Relaxed crystal structures

Al5C3N (P63mc), relaxed in r2SCAN+rVV10:
{"group": "P6_3mc", "cell": {"a": 3.286, "c": 21.662}, "sites": [["Al", "2a", 0, 0, 0], ["Al", "2a", 0, 0, 0.1883], ["Al", "2b", "1/3", "2/3", 0.0846], ["Al", "2b", "1/3", "2/3", 0.3028], ["Al", "2b", "1/3", "2/3", 0.8946], ["C", "2a", 0, 0, 0.0985], ["C", "2a", 0, 0, 0.3455], ["C", "2b", "1/3", "2/3", 0.9817], ["N", "2b", "1/3", "2/3", 0.2179]]}

Ca5BC4Cl3 (Cmcm), relaxed in r2SCAN+rVV10:
{"group": "Cmcm", "cell": {"a": 3.839, "b": 13.85, "c": 18.542}, "sites": [["Ca", "4c", 0, 0.1577, 0.25], ["Ca", "8f", 0, 0.0538, 0.6401], ["Ca", "8f", 0, 0.3596, 0.5634], ["B", "4c", 0, 0.5351, 0.25], ["C", "8f", 0, 0.0416, 0.0128], ["C", "8f", 0, 0.4481, 0.6732], ["Cl", "4c", 0, 0.8084, 0.25], ["Cl", "8f", 0, 0.2888, 0.0862]]}

BaCe(CO3)2F (R-3m), relaxed in r2SCAN+rVV10:
{"group": "R-3m", "cell": {"a": 5.056, "c": 37.747}, "sites": [["Ba", "3a", 0, 0, 0], ["Ba", "3b", 0, 0, 0.5], ["Ce", "6c", 0, 0, 0.2449], ["C", "6c", 0, 0, 0.1075], ["C", "6c", 0, 0, 0.3732], ["O", "18h", 0.1466, 0.8534, 0.3724], ["O", "18h", 0.1464, 0.8536, 0.1066], ["F", "6c", 0, 0, 0.183]]}

NaCu(CO3)(SO4) (P21), relaxed in r2SCAN+rVV10:
{"group": "P2_1", "cell": {"a": 4.818, "b": 7.139, "c": 8.581, "beta": 90.75}, "sites": [["Na", "2a", 0.2431, 0, 0.2576], ["Cu", "2a", 0.212, 0.218, 0.852], ["C", "2a", 0.3015, 0.2156, 0.5892], ["S", "2a", 0.2885, 0.7323, 0.9132], ["O", "2a", 0.0565, 0.2263, 0.6528], ["O", "2a", 0.1481, 0.7454, 0.068], ["O", "2a", 0.2104, 0.5609, 0.8304], ["O", "2a", 0.2389, 0.8987, 0.8218], ["O", "2a", 0.3492, 0.2, 0.4513], ["O", "2a", 0.4032, 0.2154, 0.0457], ["O", "2a", 0.4873, 0.2229, 0.7022]]}
